Relaxed structures from a DFT study of rutile TiO2 with 1 Al for Ti and 1 interstitial H in 8 formula units; lowest arrangement found, (101) film clamped to the lattice of MoO2

They can include metastable forms, forms that only their symmetry keeps from distorting, and reference structures, such as a clean host or a free molecule. Many lattices were held, and may come from another functional. Learned potentials proposed many of the starting structures, and made any amorphous part.

A crystal, started in the rutile structure (1 Al, 1 H, 16 O and 7 Ti atoms), relaxed in PBEsol while clamped as a (101) film:
25
Lattice="4.7448 4.8392 0.1348 4.6739 -4.7239 0.1201 -4.3097 -0.1107 -5.9246" pbc="T T T"
O -2.777 1.379 -5.851
O -1.026 -1.575 -5.796
Ti 0.283 -0.246 -5.766
O 3.573 -1.412 -5.644
O -0.604 0.849 -4.377
Al 2.674 -2.446 -4.259
O 1.214 -0.98 -4.283
O 4.146 0.903 -4.251
Ti 2.766 2.193 -4.338
O 1.269 3.797 -4.298
O 1.677 -3.317 -2.901
Ti 0.08 -0.158 -2.919
O 1.701 1.463 -2.878
O 3.498 -1.512 -2.828
Ti 4.865 -0.244 -2.798
O 3.527 3.286 -2.765
Ti 2.386 -2.527 -1.471
Ti 2.566 2.22 -1.465
O 1.065 -0.929 -1.385
O 3.905 -3.87 -1.342
O 3.899 0.923 -1.349
O 5.709 -0.891 -1.249
Ti 0.299 0.111 -0.008
O 6.24 1.492 0.14
H 7.29 -0.519 0.167

A crystal, started in the rutile structure (1 Al, 1 H, 16 O and 7 Ti atoms), relaxed in r2SCAN+rVV10 while clamped as a (101) film:
25
Lattice="4.7325 4.8417 0.1314 4.6656 -4.7316 0.1196 -4.278 -0.1052 -5.9355" pbc="T T T"
O -2.752 1.389 -5.859
O -0.999 -1.574 -5.81
Ti 0.309 -0.233 -5.776
O 3.595 -1.425 -5.647
O -0.59 0.852 -4.388
Ti 2.769 2.208 -4.353
Al 2.688 -2.457 -4.268
O 1.233 -0.98 -4.296
O 4.147 0.903 -4.268
O 1.286 3.806 -4.307
O 1.685 -3.316 -2.914
Ti 0.102 -0.155 -2.923
O 1.701 1.463 -2.886
O 3.502 -1.519 -2.843
Ti 4.859 -0.24 -2.804
O 3.531 3.286 -2.773
Ti 2.388 -2.532 -1.478
Ti 2.555 2.229 -1.471
O 1.07 -0.925 -1.388
O 3.89 0.921 -1.357
O 3.9 -3.878 -1.347
O 5.707 -0.897 -1.259
Ti 0.296 0.114 -0.002
O 6.213 1.496 0.134
H 7.296 -0.543 0.185

A crystal, started in the rutile structure (1 Al, 1 H, 16 O and 7 Ti atoms), relaxed in LDA while clamped as a (101) film:
25
Lattice="4.7006 4.78 0.1248 4.6428 -4.6893 0.1137 -4.2257 -0.0857 -5.8721" pbc="T T T"
O -2.708 1.38 -5.806
O -0.97 -1.546 -5.749
Ti 0.339 -0.202 -5.73
O 3.595 -1.375 -5.6
O -0.56 0.857 -4.349
Ti 2.779 2.194 -4.309
O 1.292 3.749 -4.262
Al 2.686 -2.417 -4.229
O 1.248 -0.971 -4.245
O 4.15 0.895 -4.225
O 1.681 -3.307 -2.886
Ti 0.14 -0.139 -2.903
O 1.695 1.431 -2.861
O 3.494 -1.5 -2.8
Ti 4.865 -0.225 -2.785
O 3.515 3.249 -2.749
Ti 2.397 -2.511 -1.462
Ti 2.537 2.212 -1.458
O 1.068 -0.933 -1.371
O 3.89 -3.84 -1.339
O 3.88 0.911 -1.347
O 5.686 -0.905 -1.24
Ti 0.282 0.093 -0.008
O 6.182 1.437 0.126
H 7.222 -0.506 0.157
